Relaxed structures: Pnma BiF3(010) on Fm-3m GeTe(100)

3 cells of BiF3(010) on 5 of GeTe(100), with [001] along [011]; the film is strained by +3.3% and −3.8% in the plane and +0.3% along its normal. The learned potential PET-MAD placed the film on the substrate, for up to three pairs of terminations. DFT then relaxed up to 6 Å on each side of the interface, with the rest of the substrate held and the rest of the film rigid, and the same atoms of each slab alone.

The interface (36 Bi, 108 F, 40 Ge and 40 Te atoms), relaxed in r2SCAN+rVV10:
224
Lattice="4.2036 0 0 0 21.0178 0 0 0 57.6" pbc="T T F"
Te 0.001 4.084 6.803
Te 0.001 8.287 6.803
Te 0.001 12.491 6.803
Te 0.001 16.695 6.803
Te 0.001 20.898 6.803
Ge 2.103 2.268 6.975
Ge 2.103 6.472 6.975
Ge 2.103 10.676 6.975
Ge 2.103 14.879 6.975
Ge 2.103 19.083 6.975
Ge 4.2 0.091 9.637
Ge 4.2 4.295 9.637
Ge 4.2 8.499 9.637
Ge 4.2 12.702 9.637
Ge 4.2 16.906 9.637
Te 2.103 2.001 9.757
Te 2.103 6.205 9.757
Te 2.103 10.408 9.757
Te 2.103 14.612 9.757
Te 2.103 18.815 9.757
Te 0 0 12.78
Ge 2.102 2.102 12.78
Te 0 4.204 12.78
Ge 2.102 6.305 12.78
Te 0 8.407 12.78
Ge 2.102 10.509 12.78
Te 0 12.611 12.78
Ge 2.102 14.713 12.78
Te 0 16.814 12.78
Ge 2.102 18.916 12.78
Ge 0 0 15.752
Te 2.102 2.102 15.752
Ge 0 4.204 15.752
Te 2.102 6.305 15.752
Ge 0 8.407 15.752
Te 2.102 10.509 15.752
Ge 0 12.611 15.752
Te 2.102 14.713 15.752
Ge 0 16.814 15.752
Te 2.102 18.916 15.752
Te 0 0 18.724
Ge 2.102 2.102 18.724
Te 0 4.204 18.724
Ge 2.102 6.305 18.724
Te 0 8.407 18.724
Ge 2.102 10.509 18.724
Te 0 12.611 18.724
Ge 2.102 14.713 18.724
Te 0 16.814 18.724
Ge 2.102 18.916 18.724
Ge 0 0 21.697
Te 2.102 2.102 21.697
Ge 0 4.204 21.697
Te 2.102 6.305 21.697
Ge 0 8.407 21.697
Te 2.102 10.509 21.697
Ge 0 12.611 21.697
Te 2.102 14.713 21.697
Ge 0 16.814 21.697
Te 2.102 18.916 21.697
Te 0.003 4.159 24.73
Te 0.01 8.373 24.709
Te 0.007 12.557 24.705
Te 0.011 16.745 24.701
Te 0.009 20.95 24.744
Ge 2.127 6.411 24.843
Ge 2.102 10.599 24.831
Ge 2.098 2.188 24.858
Ge 2.12 14.777 24.851
Ge 2.123 18.975 24.866
Ge 0.008 0.173 27.493
Ge 0.036 4.406 27.487
Ge 4.191 8.581 27.487
Ge 0.055 12.732 27.475
Ge 0.005 16.921 27.458
Te 2.089 2.065 27.652
Te 2.138 6.302 27.669
Te 2.088 10.47 27.711
Te 2.124 14.633 27.712
Te 2.127 18.823 27.668
F 3.666 2.005 30.333
F 0.67 5.448 30.29
F 3.667 8.96 30.253
F 0.681 12.558 30.26
F 3.616 16.132 30.315
F 0.691 19.602 30.359
Bi 3.58 7.151 31.545
Bi 0.774 10.697 31.499
Bi 3.544 14.225 31.519
Bi 3.571 0.159 31.599
Bi 0.766 3.635 31.581
F 1.424 7.984 31.623
F 2.921 11.525 31.606
F 1.387 15.051 31.641
Bi 0.783 17.71 31.575
F 1.396 1.006 31.743
F 2.937 4.485 31.702
F 2.954 18.543 31.718
F 3.615 9.068 32.825
F 0.724 12.578 32.815
F 3.6 16.096 32.85
F 3.585 2.084 32.882
F 0.751 5.574 32.859
F 0.754 19.6 32.892
F 2.884 6.881 33.824
F 1.457 10.386 33.804
F 2.874 13.875 33.789
F 1.454 17.381 33.819
F 2.899 20.869 33.845
F 1.448 3.37 33.853
F 0.855 0.898 35.123
Bi 2.926 1.841 35.132
F 3.481 4.411 35.122
Bi 1.406 5.341 35.124
F 0.855 7.913 35.111
Bi 2.934 8.833 35.112
F 3.489 11.406 35.109
Bi 1.405 12.33 35.105
F 0.844 14.904 35.116
Bi 2.922 15.835 35.123
F 3.494 18.404 35.127
Bi 1.421 19.349 35.137
F 1.49 3.361 36.407
F 2.861 6.867 36.395
F 1.49 10.367 36.407
F 2.861 13.873 36.395
F 1.49 17.373 36.407
F 2.861 20.878 36.395
F 3.596 2.083 37.4
F 0.726 5.591 37.412
F 3.596 9.089 37.4
F 0.726 12.597 37.412
F 3.596 16.095 37.4
F 0.726 19.603 37.412
Bi 3.515 0.083 38.7
F 1.39 1.04 38.705
Bi 0.812 3.587 38.695
F 2.94 4.547 38.704
Bi 3.515 7.089 38.7
F 1.39 8.046 38.705
Bi 0.812 10.593 38.695
F 2.94 11.553 38.704
Bi 3.515 14.095 38.7
F 1.39 15.052 38.705
Bi 0.812 17.599 38.695
F 2.94 18.559 38.704
F 3.583 2.091 39.985
F 0.752 5.587 39.984
F 3.583 9.097 39.985
F 0.752 12.593 39.984
F 3.583 16.103 39.985
F 0.752 19.599 39.984
F 1.487 3.376 40.983
F 2.82 6.872 40.987
F 1.487 10.382 40.983
F 2.82 13.878 40.987
F 1.487 17.388 40.983
F 2.82 20.884 40.987
F 0.825 0.916 42.274
Bi 2.906 1.865 42.273
F 3.48 4.407 42.265
Bi 1.4 5.371 42.288
F 0.825 7.922 42.274
Bi 2.906 8.871 42.273
F 3.48 11.413 42.265
Bi 1.4 12.377 42.288
F 0.825 14.928 42.274
Bi 2.906 15.877 42.273
F 3.48 18.419 42.265
Bi 1.4 19.383 42.288
F 1.49 3.361 43.573
F 2.861 6.867 43.562
F 1.49 10.367 43.573
F 2.861 13.873 43.562
F 1.49 17.373 43.573
F 2.861 20.878 43.562
F 3.596 2.083 44.567
F 0.726 5.591 44.579
F 3.596 9.089 44.567
F 0.726 12.597 44.579
F 3.596 16.095 44.567
F 0.726 19.603 44.579
Bi 3.506 0.106 45.872
F 1.378 1.052 45.867
Bi 0.806 3.604 45.877
F 2.941 4.551 45.869
Bi 3.506 7.112 45.872
F 1.378 8.058 45.867
Bi 0.806 10.61 45.877
F 2.941 11.557 45.869
Bi 3.506 14.118 45.872
F 1.378 15.064 45.867
Bi 0.806 17.616 45.877
F 2.941 18.563 45.869
F 3.549 2.086 47.153
F 0.768 5.585 47.16
F 3.549 9.092 47.153
F 0.768 12.591 47.16
F 3.549 16.098 47.153
F 0.768 19.597 47.16
F 1.478 3.384 48.158
F 2.833 6.894 48.156
F 1.478 10.39 48.158
F 2.833 13.9 48.156
F 1.478 17.396 48.158
F 2.833 20.906 48.156
F 0.809 0.928 49.369
F 3.501 4.432 49.369
F 0.809 7.934 49.369
F 3.501 11.438 49.369
F 0.809 14.94 49.369
F 3.501 18.444 49.369
Bi 2.858 1.742 49.477
Bi 1.449 5.244 49.473
Bi 2.858 8.748 49.477
Bi 1.449 12.25 49.473
Bi 2.858 15.754 49.477
Bi 1.449 19.256 49.473
F 1.511 3.442 50.746
F 2.798 6.948 50.748
F 1.511 10.448 50.746
F 2.798 13.954 50.748
F 1.511 17.454 50.746
F 2.798 20.96 50.748

The strained slab of Pnma BiF3(010) alone (36 Bi and 108 F atoms), relaxed in r2SCAN+rVV10:
144
Lattice="4.2036 0 0 0 21.0178 0 0 0 33.6" pbc="T T F"
F 3.645 2.004 6.571
F 0.741 5.5 6.573
F 3.656 9.003 6.567
F 0.735 12.503 6.569
F 3.653 16.011 6.572
F 0.735 19.511 6.571
Bi 3.597 0.203 7.84
Bi 0.789 3.703 7.838
Bi 3.596 7.205 7.838
Bi 0.789 10.708 7.84
Bi 3.592 14.213 7.844
Bi 0.788 17.716 7.841
F 1.44 1.003 7.954
F 2.949 4.502 7.965
F 1.439 8.004 7.952
F 2.948 11.507 7.961
F 1.434 15.013 7.966
F 2.948 18.521 7.966
F 3.622 2.061 9.144
F 0.77 5.565 9.143
F 3.622 9.064 9.141
F 0.762 12.568 9.149
F 3.626 16.072 9.147
F 0.763 19.576 9.149
F 1.484 3.367 10.126
F 2.915 6.862 10.125
F 1.478 10.373 10.129
F 2.908 13.866 10.129
F 1.467 17.373 10.138
F 2.91 20.874 10.126
F 0.876 0.894 11.422
Bi 2.951 1.818 11.423
F 3.515 4.393 11.423
Bi 1.438 5.321 11.421
F 0.876 7.899 11.42
Bi 2.951 8.825 11.422
F 3.511 11.4 11.427
Bi 1.435 12.329 11.426
F 0.872 14.905 11.422
Bi 2.947 15.829 11.425
F 3.512 18.406 11.425
Bi 1.435 19.334 11.424
F 1.514 3.357 12.716
F 2.885 6.863 12.704
F 1.514 10.363 12.716
F 2.885 13.869 12.704
F 1.514 17.369 12.716
F 2.885 20.875 12.704
F 3.619 2.079 13.709
F 0.75 5.587 13.722
F 3.619 9.085 13.709
F 0.75 12.593 13.722
F 3.619 16.091 13.709
F 0.75 19.599 13.722
Bi 3.538 0.079 15.009
F 1.414 1.036 15.014
Bi 0.836 3.583 15.004
F 2.964 4.543 15.013
Bi 3.538 7.085 15.009
F 1.414 8.042 15.014
Bi 0.836 10.589 15.004
F 2.964 11.549 15.013
Bi 3.538 14.091 15.009
F 1.414 15.048 15.014
Bi 0.836 17.595 15.004
F 2.964 18.555 15.013
F 3.607 2.087 16.294
F 0.776 5.583 16.294
F 3.607 9.093 16.294
F 0.776 12.589 16.294
F 3.607 16.099 16.294
F 0.776 19.595 16.294
F 1.51 3.373 17.292
F 2.844 6.868 17.297
F 1.51 10.378 17.292
F 2.844 13.874 17.297
F 1.51 17.384 17.292
F 2.844 20.88 17.297
F 0.849 0.912 18.583
Bi 2.93 1.861 18.582
F 3.504 4.403 18.574
Bi 1.424 5.367 18.598
F 0.849 7.918 18.583
Bi 2.93 8.867 18.582
F 3.504 11.409 18.574
Bi 1.424 12.373 18.598
F 0.849 14.924 18.583
Bi 2.93 15.873 18.582
F 3.504 18.415 18.574
Bi 1.424 19.379 18.598
F 1.514 3.357 19.882
F 2.885 6.863 19.871
F 1.514 10.363 19.882
F 2.885 13.869 19.871
F 1.514 17.369 19.882
F 2.885 20.875 19.871
F 3.619 2.079 20.876
F 0.75 5.587 20.888
F 3.619 9.085 20.876
F 0.75 12.593 20.888
F 3.619 16.091 20.876
F 0.75 19.599 20.888
Bi 3.53 0.103 22.181
F 1.401 1.048 22.176
Bi 0.829 3.6 22.186
F 2.965 4.547 22.178
Bi 3.53 7.108 22.181
F 1.401 8.054 22.176
Bi 0.829 10.606 22.186
F 2.965 11.553 22.178
Bi 3.53 14.114 22.181
F 1.401 15.06 22.176
Bi 0.829 17.612 22.186
F 2.965 18.559 22.178
F 3.573 2.082 23.462
F 0.791 5.581 23.47
F 3.573 9.088 23.462
F 0.791 12.587 23.47
F 3.573 16.094 23.462
F 0.791 19.593 23.47
F 1.502 3.38 24.468
F 2.856 6.89 24.465
F 1.502 10.386 24.468
F 2.856 13.896 24.465
F 1.502 17.392 24.468
F 2.856 20.902 24.465
F 0.833 0.924 25.679
F 3.525 4.428 25.678
F 0.833 7.93 25.679
F 3.525 11.434 25.678
F 0.833 14.936 25.679
F 3.525 18.44 25.678
Bi 2.881 1.738 25.787
Bi 1.473 5.24 25.783
Bi 2.881 8.744 25.787
Bi 1.473 12.246 25.783
Bi 2.881 15.75 25.787
Bi 1.473 19.252 25.783
F 1.534 3.438 27.055
F 2.822 6.944 27.057
F 1.534 10.444 27.055
F 2.822 13.95 27.057
F 1.534 17.45 27.055
F 2.822 20.956 27.057
